Relaxed structures from a DFT study of SiH4 adsorbed on bare RuO2(110)

They can include metastable forms and reference structures, such as a clean host or a free molecule. Learned potentials proposed many of the starting structures, and made any amorphous part.

A slab (H4O72Ru36Si, net moment 10.5 μB), relaxed in r2SCAN+rVV10 with the first 36 atoms held:
113
Lattice="11.253 0 0 -4.1649 10.4539 0 0 0 26" pbc="T T F"
O 0 0 5
O 8.683 1.742 5
O 6.114 3.484 5
O 3.544 5.227 5
O 0.975 6.969 5
O -1.594 8.711 5
O 2.367 0.725 6.229
Ru 4.341 0.871 6.229
Ru 9.967 0.871 6.229
O 6.316 1.017 6.229
O -0.202 2.467 6.229
Ru 1.772 2.613 6.229
Ru 7.398 2.613 6.229
O 3.747 2.759 6.229
O 8.481 4.21 6.229
Ru -0.797 4.356 6.229
Ru 4.829 4.356 6.229
O 1.177 4.501 6.229
O 5.911 5.952 6.229
Ru 2.26 6.098 6.229
Ru 7.886 6.098 6.229
O -1.392 6.244 6.229
O 3.342 7.694 6.229
Ru -0.31 7.84 6.229
Ru 5.316 7.84 6.229
O 7.29 7.986 6.229
O 0.773 9.436 6.229
Ru -2.879 9.582 6.229
Ru 2.747 9.582 6.229
O 4.721 9.728 6.229
O 0 0 7.457
O 8.683 1.742 7.457
O 6.114 3.484 7.457
O 3.544 5.227 7.457
O 0.975 6.969 7.457
O -1.594 8.711 7.457
O 4.345 0.873 8.098
O 1.775 2.618 8.101
O -0.799 4.36 8.107
O 7.891 6.098 8.107
O 5.32 7.845 8.101
O 2.748 9.586 8.098
Ru 5.629 0.003 9.324
Ru 3.059 1.745 9.316
Ru 0.473 3.492 9.332
Ru -2.078 5.232 9.343
Ru 6.614 6.958 9.332
Ru 4.034 8.714 9.316
Ru 0.001 0.001 9.414
O 1.976 0.149 9.372
O 6.711 1.599 9.385
Ru 8.685 1.749 9.42
O -0.596 1.89 9.377
O 4.144 3.339 9.383
Ru 6.12 3.488 9.419
O 8.093 3.637 9.374
O 1.569 5.083 9.38
Ru 3.545 5.228 9.415
O 5.521 5.372 9.377
O -0.997 6.828 9.381
Ru 0.978 6.972 9.416
O 2.952 7.117 9.372
O 7.686 8.565 9.379
Ru -1.593 8.715 9.416
O 0.382 8.861 9.376
O 5.113 10.312 9.383
O 1.771 2.614 10.548
O 5.318 7.84 10.548
O 4.342 0.869 10.561
O -0.791 4.356 10.583
O 7.885 6.104 10.583
O 2.745 9.582 10.561
O 0.005 0.011 11.338
O 8.685 1.774 11.35
O 6.143 3.497 11.349
O 3.553 5.235 11.338
O 0.985 6.976 11.339
O -1.592 8.723 11.339
Ru 4.338 0.869 12.412
Ru 1.794 2.603 12.398
Ru 5.298 7.856 12.397
Ru 2.746 9.578 12.412
Ru -0.737 4.358 12.513
Ru 7.865 6.155 12.514
O 2.386 0.738 12.618
O 6.294 0.984 12.576
O -0.149 2.466 12.591
O 3.748 2.743 12.607
O 1.204 4.472 12.578
O 5.89 6.001 12.591
O -1.39 6.247 12.562
O 3.347 7.716 12.618
O 7.253 8 12.579
O 0.786 9.457 12.619
O 4.706 9.723 12.607
Ru 9.979 0.879 12.661
Ru 7.367 2.566 12.673
Ru 4.833 4.368 12.66
Ru 2.264 6.096 12.659
Ru -0.309 7.841 12.65
Ru -2.883 9.586 12.659
O 8.5 4.237 12.895
O 8.668 1.703 13.782
O 6.084 3.455 13.782
O 3.542 5.222 13.776
O 0.97 6.953 13.765
O -1.609 8.701 13.765
O 7.085 10.451 13.776
H -0.824 4.182 14.248
H 7.73 6.01 14.25
Si 8.947 4.901 14.531
H -1.594 5.947 15.309
H 8.291 3.93 15.42

A slab (H4O72Ru36Si, net moment 10.3 μB), relaxed in r2SCAN+rVV10 with the first 36 atoms held:
113
Lattice="11.253 0 0 -4.1649 10.4539 0 0 0 26" pbc="T T F"
O 0 0 5
O 8.683 1.742 5
O 6.114 3.484 5
O 3.544 5.227 5
O 0.975 6.969 5
O -1.594 8.711 5
O 2.367 0.725 6.229
Ru 4.341 0.871 6.229
Ru 9.967 0.871 6.229
O 6.316 1.017 6.229
O -0.202 2.467 6.229
Ru 1.772 2.613 6.229
Ru 7.398 2.613 6.229
O 3.747 2.759 6.229
O 8.481 4.21 6.229
Ru -0.797 4.356 6.229
Ru 4.829 4.356 6.229
O 1.177 4.501 6.229
O 5.911 5.952 6.229
Ru 2.26 6.098 6.229
Ru 7.886 6.098 6.229
O -1.392 6.244 6.229
O 3.342 7.694 6.229
Ru -0.31 7.84 6.229
Ru 5.316 7.84 6.229
O 7.29 7.986 6.229
O 0.773 9.436 6.229
Ru -2.879 9.582 6.229
Ru 2.747 9.582 6.229
O 4.721 9.728 6.229
O 0 0 7.457
O 8.683 1.742 7.457
O 6.114 3.484 7.457
O 3.544 5.227 7.457
O 0.975 6.969 7.457
O -1.594 8.711 7.457
O 4.344 0.872 8.101
O 1.77 2.616 8.108
O -0.793 4.355 8.108
O 7.887 6.101 8.101
O 5.317 7.842 8.101
O 2.749 9.584 8.101
Ru 5.629 0.001 9.323
Ru 3.055 1.745 9.328
Ru 0.489 3.486 9.344
Ru -2.079 5.226 9.328
Ru 6.602 6.971 9.323
Ru 4.033 8.713 9.327
Ru 0.002 0 9.415
O 1.976 0.146 9.375
O 6.709 1.598 9.378
Ru 8.683 1.744 9.415
O -0.594 1.889 9.384
O 4.141 3.34 9.379
Ru 6.115 3.486 9.415
O 8.088 3.632 9.375
O 1.572 5.083 9.387
Ru 3.548 5.228 9.414
O 5.521 5.374 9.373
O -0.999 6.825 9.379
Ru 0.975 6.972 9.414
O 2.95 7.117 9.379
O 7.685 8.566 9.377
Ru -1.594 8.713 9.415
O 0.38 8.86 9.373
O 5.115 10.31 9.382
O 4.342 0.871 10.562
O 1.788 2.6 10.574
O -0.815 4.365 10.574
O 7.887 6.098 10.562
O 5.317 7.841 10.567
O 2.748 9.583 10.567
O 8.674 1.743 11.34
O 6.119 3.49 11.342
O 3.566 5.238 11.337
O 0.977 6.993 11.337
O -1.591 8.718 11.342
O -4.16 10.445 11.339
Ru 4.345 0.874 12.413
Ru 7.888 6.101 12.413
Ru 5.32 7.842 12.418
Ru 2.747 9.586 12.418
O -0.197 2.475 12.546
Ru 1.772 2.625 12.452
Ru -0.786 4.36 12.452
O 1.18 4.505 12.491
O 2.39 0.745 12.618
Ru 9.967 0.869 12.637
O 6.306 1.003 12.619
O 3.745 2.741 12.601
O 8.491 4.237 12.618
O 5.927 5.973 12.626
Ru 2.262 6.102 12.634
O -1.409 6.235 12.601
O 3.357 7.717 12.626
O 7.282 7.971 12.619
O 0.786 9.459 12.626
O 4.71 9.712 12.613
Ru 7.401 2.624 12.665
Ru 4.832 4.353 12.664
Ru -0.313 7.842 12.664
Ru -2.87 9.588 12.665
O 0.01 0.012 13.768
O 8.692 1.756 13.768
O 6.114 3.485 13.786
O 3.53 5.21 13.766
O 0.965 6.949 13.766
O -1.594 8.711 13.786
H 1.62 2.869 14.421
H -0.504 4.309 14.421
Si 0.372 3.316 15.169
H -0.425 2.141 15.544
H 0.895 4.089 16.315

A slab (H4O72Ru36Si, net moment 10.3 μB), relaxed in r2SCAN+rVV10 with the first 36 atoms held:
113
Lattice="11.253 0 0 -4.1649 10.4539 0 0 0 26" pbc="T T F"
O 0 0 5
O 8.683 1.742 5
O 6.114 3.484 5
O 3.544 5.227 5
O 0.975 6.969 5
O -1.594 8.711 5
O 2.367 0.725 6.229
Ru 4.341 0.871 6.229
Ru 9.967 0.871 6.229
O 6.316 1.017 6.229
O -0.202 2.467 6.229
Ru 1.772 2.613 6.229
Ru 7.398 2.613 6.229
O 3.747 2.759 6.229
O 8.481 4.21 6.229
Ru -0.797 4.356 6.229
Ru 4.829 4.356 6.229
O 1.177 4.501 6.229
O 5.911 5.952 6.229
Ru 2.26 6.098 6.229
Ru 7.886 6.098 6.229
O -1.392 6.244 6.229
O 3.342 7.694 6.229
Ru -0.31 7.84 6.229
Ru 5.316 7.84 6.229
O 7.29 7.986 6.229
O 0.773 9.436 6.229
Ru -2.879 9.582 6.229
Ru 2.747 9.582 6.229
O 4.721 9.728 6.229
O 0 0 7.457
O 8.683 1.742 7.457
O 6.114 3.484 7.457
O 3.544 5.227 7.457
O 0.975 6.969 7.457
O -1.594 8.711 7.457
O 4.343 0.872 8.101
O 1.774 2.614 8.101
O -0.799 4.359 8.108
O 7.89 6.097 8.108
O 5.317 7.842 8.101
O 2.747 9.584 8.101
Ru 5.628 0.001 9.326
Ru 3.058 1.743 9.323
Ru 0.485 3.486 9.328
Ru -2.081 5.228 9.344
Ru 6.604 6.968 9.328
Ru 4.032 8.713 9.323
Ru 0.001 0.001 9.414
O 1.975 0.148 9.373
O 6.71 1.598 9.382
Ru 8.685 1.742 9.415
O -0.594 1.888 9.375
O 4.139 3.34 9.377
Ru 6.114 3.486 9.415
O 8.089 3.631 9.384
O 1.571 5.082 9.379
Ru 3.545 5.228 9.415
O 5.519 5.374 9.375
O -0.998 6.825 9.387
Ru 0.977 6.97 9.414
O 2.951 7.116 9.374
O 7.684 8.567 9.378
Ru -1.594 8.714 9.414
O 0.381 8.858 9.379
O 5.115 10.308 9.377
O 4.342 0.871 10.567
O 1.772 2.613 10.562
O -0.783 4.342 10.574
O 7.868 6.106 10.574
O 5.317 7.84 10.562
O 2.747 9.583 10.567
O 0.004 0.006 11.342
O 8.688 1.733 11.339
O 6.104 3.485 11.339
O 3.549 5.232 11.342
O 0.996 6.98 11.337
O -1.593 8.735 11.337
Ru 4.343 0.874 12.418
Ru 1.775 2.616 12.413
Ru 5.318 7.843 12.413
Ru 2.75 9.584 12.418
O 8.487 4.217 12.546
Ru -0.798 4.367 12.452
Ru 7.897 6.101 12.452
O -1.39 6.247 12.493
O 2.382 0.747 12.626
O 6.305 1 12.614
O -0.18 2.486 12.617
Ru 7.398 2.611 12.637
O 3.736 2.745 12.619
O 1.175 4.483 12.601
O 5.921 5.979 12.617
O 3.357 7.715 12.626
Ru -0.308 7.844 12.634
O 7.275 7.977 12.601
O 0.788 9.459 12.626
O 4.713 9.713 12.619
Ru 9.978 0.876 12.664
Ru 4.831 4.366 12.665
Ru 2.262 6.095 12.664
Ru -2.883 9.584 12.664
O 0.001 -0.001 13.786
O 8.693 1.755 13.768
O 6.123 3.498 13.768
O 3.544 5.227 13.786
O 0.96 6.952 13.766
O -1.605 8.691 13.766
H -0.951 4.605 14.421
H 8.178 6.043 14.422
Si 9.057 5.053 15.172
H 8.263 3.878 15.553
H -1.669 5.829 16.315

A slab (H4O72Ru36Si, net moment 10.3 μB), relaxed in r2SCAN+rVV10 with the first 36 atoms held:
113
Lattice="11.253 0 0 -4.1649 10.4539 0 0 0 26" pbc="T T F"
O 0 0 5
O 8.683 1.742 5
O 6.114 3.484 5
O 3.544 5.227 5
O 0.975 6.969 5
O -1.594 8.711 5
O 2.367 0.725 6.229
Ru 4.341 0.871 6.229
Ru 9.967 0.871 6.229
O 6.316 1.017 6.229
O -0.202 2.467 6.229
Ru 1.772 2.613 6.229
Ru 7.398 2.613 6.229
O 3.747 2.759 6.229
O 8.481 4.21 6.229
Ru -0.797 4.356 6.229
Ru 4.829 4.356 6.229
O 1.177 4.501 6.229
O 5.911 5.952 6.229
Ru 2.26 6.098 6.229
Ru 7.886 6.098 6.229
O -1.392 6.244 6.229
O 3.342 7.694 6.229
Ru -0.31 7.84 6.229
Ru 5.316 7.84 6.229
O 7.29 7.986 6.229
O 0.773 9.436 6.229
Ru -2.879 9.582 6.229
Ru 2.747 9.582 6.229
O 4.721 9.728 6.229
O 0 0 7.457
O 8.683 1.742 7.457
O 6.114 3.484 7.457
O 3.544 5.227 7.457
O 0.975 6.969 7.457
O -1.594 8.711 7.457
O 4.341 0.87 8.101
O 1.772 2.612 8.1
O -0.801 4.357 8.104
O 7.885 6.097 8.105
O 5.319 7.837 8.104
O 2.746 9.582 8.1
Ru 3.056 1.741 9.325
Ru 0.487 3.484 9.32
Ru 9.162 5.232 9.336
Ru 6.61 6.962 9.336
Ru 4.031 8.711 9.321
Ru 1.461 10.452 9.325
Ru 11.252 -0.001 9.415
O 1.974 0.145 9.38
O 6.709 1.595 9.379
Ru 8.683 1.741 9.416
O -0.596 1.887 9.377
O 4.138 3.337 9.379
Ru 6.113 3.483 9.417
O 8.086 3.63 9.382
O 1.57 5.08 9.376
Ru 3.544 5.226 9.416
O 5.519 5.371 9.382
O -1.001 6.823 9.381
Ru 0.975 6.967 9.415
O 2.949 7.114 9.377
O 7.685 8.565 9.38
Ru -1.595 8.711 9.417
O 0.38 8.856 9.38
O 5.113 10.307 9.375
O 4.341 0.87 10.565
O 1.772 2.612 10.566
O -0.797 4.356 10.554
O 7.888 6.101 10.591
O 5.317 7.84 10.554
O 2.745 9.582 10.566
O 11.249 0.002 11.341
O 8.683 1.734 11.342
O 6.111 3.48 11.342
O 3.537 5.223 11.342
O 0.979 6.966 11.341
O -1.596 8.709 11.342
Ru 4.34 0.868 12.416
Ru 1.775 2.607 12.417
Ru -0.792 4.347 12.403
Ru 5.307 7.842 12.403
Ru 2.74 9.583 12.417
Ru 7.883 6.093 12.493
O 2.38 0.736 12.618
O 6.3 0.999 12.622
O -0.188 2.481 12.614
O 3.737 2.737 12.622
O 8.509 4.21 12.58
O 1.166 4.477 12.617
O 5.902 5.978 12.581
O -1.39 6.212 12.591
O 3.349 7.712 12.614
O 7.261 7.976 12.591
O 0.778 9.452 12.619
O 4.703 9.709 12.617
Ru 9.965 0.868 12.666
Ru 7.404 2.615 12.656
Ru 4.829 4.361 12.657
Ru 2.259 6.094 12.666
Ru -0.312 7.827 12.652
Ru -2.891 9.576 12.652
O 8.685 1.741 13.78
O 6.129 3.506 13.77
O 3.543 5.227 13.78
O 0.974 6.962 13.778
O -1.618 8.677 13.768
O 7.083 10.45 13.778
H 7.7 5.816 14.312
H -1.57 6.536 15.547
Si 8.211 6.586 15.531
H 7.616 7.934 15.533
H 7.626 5.731 16.589

A slab (H4O72Ru36Si, net moment 9.3 μB), relaxed in r2SCAN+rVV10 with the first 36 atoms held:
113
Lattice="11.253 0 0 -4.1649 10.4539 0 0 0 26" pbc="T T F"
O 0 0 5
O 8.683 1.742 5
O 6.114 3.484 5
O 3.544 5.227 5
O 0.975 6.969 5
O -1.594 8.711 5
O 2.367 0.725 6.229
Ru 4.341 0.871 6.229
Ru 9.967 0.871 6.229
O 6.316 1.017 6.229
O -0.202 2.467 6.229
Ru 1.772 2.613 6.229
Ru 7.398 2.613 6.229
O 3.747 2.759 6.229
O 8.481 4.21 6.229
Ru -0.797 4.356 6.229
Ru 4.829 4.356 6.229
O 1.177 4.501 6.229
O 5.911 5.952 6.229
Ru 2.26 6.098 6.229
Ru 7.886 6.098 6.229
O -1.392 6.244 6.229
O 3.342 7.694 6.229
Ru -0.31 7.84 6.229
Ru 5.316 7.84 6.229
O 7.29 7.986 6.229
O 0.773 9.436 6.229
Ru -2.879 9.582 6.229
Ru 2.747 9.582 6.229
O 4.721 9.728 6.229
O 0 0 7.457
O 8.683 1.742 7.457
O 6.114 3.484 7.457
O 3.544 5.227 7.457
O 0.975 6.969 7.457
O -1.594 8.711 7.457
O 4.334 0.867 8.101
O 1.765 2.612 8.107
O -0.797 4.36 8.109
O 7.893 6.098 8.109
O 5.324 7.839 8.104
O 2.742 9.581 8.098
Ru 3.049 1.743 9.324
Ru 0.467 3.505 9.348
Ru 6.621 6.957 9.332
Ru 4.029 8.707 9.316
Ru 1.457 10.452 9.327
Ru -0.001 0.001 9.41
O 1.972 0.144 9.391
O 6.707 1.591 9.366
Ru 8.681 1.741 9.41
O -0.6 1.894 9.381
O 4.143 3.332 9.371
Ru 6.119 3.479 9.407
O 8.093 3.629 9.367
O 1.571 5.083 9.391
Ru -2.072 5.22 9.352
Ru 3.548 5.221 9.406
O 5.525 5.367 9.373
O -0.999 6.82 9.383
Ru 0.972 6.969 9.41
O 2.952 7.109 9.38
O 7.687 8.564 9.394
Ru -1.593 8.707 9.418
O 0.378 8.857 9.384
O 5.111 10.306 9.379
O 5.313 7.835 10.534
O 4.338 0.87 10.566
O 1.764 2.617 10.571
O -0.796 4.376 10.595
O 7.891 6.079 10.586
O 2.74 9.582 10.564
O 11.239 0.029 11.349
O 8.669 1.748 11.335
O 6.135 3.472 11.331
O 3.561 5.169 11.337
O 0.984 6.983 11.349
O -1.576 8.687 11.36
Ru 4.335 0.894 12.419
Ru 1.773 2.592 12.424
Ru 5.285 7.835 12.382
Ru 2.751 9.587 12.419
Ru 7.828 6.088 12.517
O 7.227 7.999 12.504
O 2.369 0.702 12.646
O 6.297 1.002 12.614
O -0.196 2.457 12.63
O 3.736 2.731 12.632
O 8.501 4.217 12.643
Ru -0.786 4.283 12.643
Ru 2.32 6.045 12.587
O 5.88 5.978 12.562
O 3.336 7.687 12.55
Ru -0.217 7.924 12.551
O 0.79 9.491 12.583
Ru -2.951 9.587 12.593
O 4.69 9.702 12.613
Ru 9.932 0.875 12.679
Ru 7.407 2.621 12.667
Ru 4.859 4.332 12.67
O 1.191 4.47 12.657
O -1.321 6.245 12.917
O 8.656 1.735 13.81
O 6.138 3.486 13.808
O 3.613 5.19 13.762
O 7.01 10.449 13.761
O 1.126 7.064 13.884
O -1.783 8.514 13.994
H -0.789 4.248 14.27
H 7.808 6.279 14.349
Si -1.996 6.937 14.3
H 0.847 6.598 14.68
H -1.38 6.509 15.565

A slab (H4O72Ru36Si, net moment 5.6 μB), relaxed in rev-vdW-DF2 with the first 36 atoms held:
113
Lattice="11.316 0 0 -4.1882 10.5124 0 0 0 26.1456" pbc="T T F"
O 0 0 5.028
O 8.732 1.752 5.028
O 6.148 3.503 5.028
O 3.564 5.256 5.028
O 0.981 7.008 5.028
O -1.603 8.76 5.028
O 2.38 0.729 6.264
Ru 4.365 0.876 6.264
Ru 10.023 0.876 6.264
O 6.351 1.023 6.264
O -0.203 2.481 6.264
Ru 1.782 2.628 6.264
Ru 7.439 2.628 6.264
O 3.768 2.775 6.264
O 8.528 4.234 6.264
Ru -0.802 4.38 6.264
Ru 4.856 4.38 6.264
O 1.184 4.526 6.264
O 5.944 5.985 6.264
Ru 2.273 6.132 6.264
Ru 7.93 6.132 6.264
O -1.4 6.279 6.264
O 3.361 7.737 6.264
Ru -0.312 7.884 6.264
Ru 5.346 7.884 6.264
O 7.331 8.031 6.264
O 0.777 9.489 6.264
Ru -2.895 9.636 6.264
Ru 2.762 9.636 6.264
O 4.747 9.783 6.264
O 0 0 7.499
O 8.732 1.752 7.499
O 6.148 3.503 7.499
O 3.564 5.256 7.499
O 0.981 7.008 7.499
O -1.603 8.76 7.499
O 4.369 0.877 8.155
O 1.782 2.63 8.158
O -0.805 4.384 8.163
O 7.935 6.13 8.163
O 5.348 7.884 8.158
O 2.762 9.639 8.155
Ru 5.659 0.001 9.372
O 1.981 0.141 9.422
O 6.754 1.616 9.437
Ru 3.076 1.753 9.363
O -0.606 1.892 9.427
O 4.171 3.365 9.432
Ru 0.475 3.509 9.375
O 8.133 3.649 9.424
O 1.582 5.118 9.43
Ru -2.092 5.259 9.388
O 5.546 5.393 9.427
O -0.999 6.871 9.433
Ru 6.649 6.996 9.375
O 2.962 7.148 9.423
O 7.734 8.619 9.43
Ru 4.054 8.762 9.363
O 0.377 8.9 9.429
O 5.146 10.376 9.432
Ru 0 -0.001 9.454
Ru 8.732 1.757 9.46
Ru 6.153 3.506 9.46
Ru 3.564 5.255 9.454
Ru 0.982 7.009 9.456
Ru -1.604 8.762 9.456
O 4.367 0.872 10.596
O 1.78 2.626 10.582
O -0.794 4.379 10.617
O 7.927 6.139 10.617
O 5.345 7.881 10.582
O 2.759 9.635 10.596
O 0.003 0.009 11.386
O 8.731 1.776 11.398
O 6.171 3.512 11.398
O 3.572 5.263 11.386
O 0.987 7.008 11.388
O -1.606 8.766 11.388
Ru 4.359 0.87 12.474
Ru 1.802 2.621 12.454
Ru 5.332 7.899 12.454
Ru 2.759 9.627 12.474
O 2.398 0.746 12.634
O 6.32 0.976 12.59
O -0.154 2.486 12.625
O 3.764 2.752 12.614
Ru -0.741 4.38 12.576
O 1.21 4.492 12.602
O 5.931 6.033 12.625
Ru 7.908 6.188 12.576
O -1.404 6.274 12.604
O 3.37 7.76 12.634
O 7.29 8.042 12.602
O 0.79 9.509 12.627
O 4.728 9.771 12.614
Ru 10.035 0.883 12.697
Ru 7.4 2.568 12.712
Ru 4.859 4.393 12.697
Ru 2.277 6.125 12.7
Ru -0.313 7.882 12.688
Ru -2.905 9.638 12.7
O 8.543 4.254 12.915
O 11.314 0 13.803
O 8.713 1.707 13.796
O 6.114 3.469 13.796
O 3.565 5.254 13.803
O 0.976 6.994 13.784
O -1.615 8.751 13.784
H -0.809 4.203 14.308
H 7.768 6.059 14.308
Si 9.004 4.933 14.573
H -1.604 5.979 15.372
H 8.336 3.95 15.456

A slab (H4O72Ru36Si, net moment 7.9 μB), relaxed in vdW-DF2 with the first 36 atoms held:
113
Lattice="11.6063 0 0 -4.2956 10.7821 0 0 0 26.8164" pbc="T T F"
O 0 0 5.157
O 8.956 1.797 5.157
O 6.306 3.593 5.157
O 3.655 5.391 5.157
O 1.006 7.188 5.157
O -1.644 8.985 5.157
O 2.441 0.748 6.425
Ru 4.477 0.898 6.425
Ru 10.28 0.898 6.425
O 6.514 1.049 6.425
O -0.208 2.545 6.425
Ru 1.828 2.695 6.425
Ru 7.63 2.695 6.425
O 3.865 2.846 6.425
O 8.747 4.342 6.425
Ru -0.822 4.493 6.425
Ru 4.981 4.493 6.425
O 1.214 4.642 6.425
O 6.097 6.139 6.425
Ru 2.331 6.29 6.425
Ru 8.134 6.29 6.425
O -1.436 6.44 6.425
O 3.447 7.936 6.425
Ru -0.32 8.086 6.425
Ru 5.483 8.086 6.425
O 7.519 8.237 6.425
O 0.797 9.732 6.425
Ru -2.969 9.883 6.425
Ru 2.833 9.883 6.425
O 4.869 10.034 6.425
O 0 0 7.691
O 8.956 1.797 7.691
O 6.306 3.593 7.691
O 3.655 5.391 7.691
O 1.006 7.188 7.691
O -1.644 8.985 7.691
O 4.481 0.901 8.365
O 1.829 2.698 8.368
O -0.825 4.496 8.374
O 8.138 6.289 8.374
O 5.485 8.089 8.368
O 2.835 9.888 8.365
Ru 5.805 0.002 9.618
Ru 3.154 1.8 9.609
Ru 0.487 3.601 9.623
Ru -2.145 5.395 9.637
Ru 6.821 7.176 9.623
Ru 4.161 8.987 9.609
Ru 0.001 0.001 9.697
O 2.035 0.149 9.664
O 6.926 1.656 9.681
Ru 8.958 1.804 9.704
O -0.619 1.946 9.67
O 4.276 3.449 9.676
Ru 6.312 3.598 9.704
O 8.345 3.748 9.668
O 1.621 5.247 9.674
Ru 3.657 5.392 9.698
O 5.692 5.536 9.67
O -1.026 7.045 9.676
Ru 1.008 7.19 9.698
O 3.041 7.336 9.664
O 7.931 8.839 9.673
Ru -1.644 8.988 9.698
O 0.39 9.133 9.669
O 5.277 10.64 9.676
O 4.48 0.897 10.88
O 1.825 2.695 10.869
O -0.815 4.491 10.903
O 8.13 6.296 10.903
O 5.484 8.084 10.869
O 2.831 9.884 10.88
O 0.007 0.015 11.675
O 8.96 1.829 11.689
O 6.334 3.61 11.689
O 3.667 5.403 11.675
O 1.016 7.195 11.674
O -1.643 8.997 11.674
Ru 4.473 0.896 12.8
Ru 1.85 2.692 12.783
Ru 5.472 8.105 12.783
Ru 2.833 9.878 12.8
O 6.486 1.006 12.931
Ru -0.753 4.502 12.897
O 1.242 4.614 12.939
O -1.435 6.442 12.929
Ru 8.117 6.357 12.897
O 7.483 8.252 12.939
O 2.465 0.771 12.973
Ru 10.293 0.909 13.033
O -0.154 2.557 12.972
Ru 7.591 2.636 13.048
O 3.859 2.826 12.954
Ru 4.986 4.507 13.033
O 6.088 6.194 12.972
Ru 2.338 6.291 13.032
O 3.46 7.966 12.973
Ru -0.318 8.089 13.019
O 0.813 9.757 12.968
Ru -2.972 9.891 13.032
O 4.853 10.021 12.954
O 8.774 4.381 13.323
O 1.004 7.178 14.143
O -1.654 8.98 14.143
O 0 0 14.155
O 8.934 1.746 14.161
O 6.267 3.554 14.161
O 3.656 5.39 14.155
H -0.902 4.354 14.675
H 8.034 6.164 14.675
Si 9.192 4.998 15.011
H -1.715 6.029 15.816
H 8.526 4.015 15.871

A slab (H4O72Ru36Si, net moment 7.4 μB), relaxed in RPBE with the first 36 atoms held:
113
Lattice="11.4398 0 0 -4.234 10.6274 0 0 0 26.4316" pbc="T T F"
O 0 0 5.083
O 8.827 1.771 5.083
O 6.216 3.542 5.083
O 3.603 5.314 5.083
O 0.991 7.085 5.083
O -1.621 8.856 5.083
O 2.406 0.737 6.332
Ru 4.413 0.885 6.332
Ru 10.133 0.885 6.332
O 6.421 1.034 6.332
O -0.205 2.508 6.332
Ru 1.801 2.656 6.332
Ru 7.521 2.656 6.332
O 3.809 2.805 6.332
O 8.622 4.28 6.332
Ru -0.81 4.428 6.332
Ru 4.909 4.428 6.332
O 1.196 4.576 6.332
O 6.009 6.051 6.332
Ru 2.297 6.199 6.332
Ru 8.017 6.199 6.332
O -1.415 6.348 6.332
O 3.398 7.822 6.332
Ru -0.315 7.97 6.332
Ru 5.404 7.97 6.332
O 7.411 8.119 6.332
O 0.786 9.593 6.332
Ru -2.927 9.741 6.332
Ru 2.793 9.741 6.332
O 4.799 9.889 6.332
O 0 0 7.581
O 8.827 1.771 7.581
O 6.216 3.542 7.581
O 3.603 5.314 7.581
O 0.991 7.085 7.581
O -1.621 8.856 7.581
O 4.416 0.887 8.243
O 1.801 2.658 8.246
O 5.406 7.97 8.246
O 2.793 9.744 8.243
O -0.815 4.431 8.253
O 8.022 6.196 8.253
Ru 5.721 0.001 9.476
O 2.002 0.142 9.529
O 6.828 1.634 9.544
Ru 3.108 1.773 9.466
O -0.614 1.913 9.536
O 4.216 3.402 9.538
Ru 0.477 3.55 9.484
O 8.221 3.689 9.536
O 1.6 5.175 9.537
Ru -2.115 5.317 9.497
O 5.608 5.451 9.536
O -1.009 6.947 9.541
Ru 6.725 7.071 9.484
O 2.995 7.226 9.53
O 7.819 8.715 9.537
Ru 4.1 8.857 9.466
O 0.381 8.997 9.536
O 5.204 10.489 9.538
Ru 0 0 9.563
Ru 8.828 1.776 9.57
Ru 6.22 3.544 9.57
Ru 3.604 5.313 9.564
Ru 0.993 7.086 9.566
Ru -1.621 8.858 9.566
O 4.415 0.883 10.717
O 1.798 2.657 10.707
O -0.801 4.428 10.743
O 8.013 6.208 10.743
O 5.406 7.967 10.707
O 2.79 9.741 10.717
O 0.004 0.011 11.518
O 8.827 1.794 11.531
O 6.237 3.55 11.531
O 3.612 5.321 11.518
O 0.998 7.087 11.518
O -1.622 8.864 11.518
Ru 4.406 0.881 12.608
Ru 1.821 2.652 12.591
Ru 5.393 7.987 12.591
Ru 2.791 9.733 12.608
O 6.387 0.983 12.747
Ru -0.742 4.43 12.732
Ru 7.994 6.263 12.732
O 2.428 0.761 12.789
O -0.151 2.518 12.792
O 3.799 2.779 12.774
O 1.224 4.54 12.768
O 5.999 6.105 12.792
O -1.416 6.347 12.769
O 3.412 7.851 12.789
Ru -0.313 7.974 12.841
O 7.369 8.13 12.768
O 0.803 9.62 12.779
O 4.779 9.871 12.774
Ru 10.145 0.891 12.854
Ru 7.476 2.59 12.867
Ru 4.911 4.441 12.855
Ru 2.305 6.196 12.856
Ru -2.934 9.748 12.855
O 8.64 4.306 13.09
O 0.997 7.083 13.942
O -1.625 8.861 13.942
O 0 0.001 13.964
O 8.803 1.714 13.956
O 6.172 3.498 13.956
O 3.604 5.313 13.964
H -0.818 4.273 14.469
H 7.876 6.134 14.469
Si 9.113 5.004 14.735
H -1.619 6.047 15.542
H 8.457 4.036 15.648
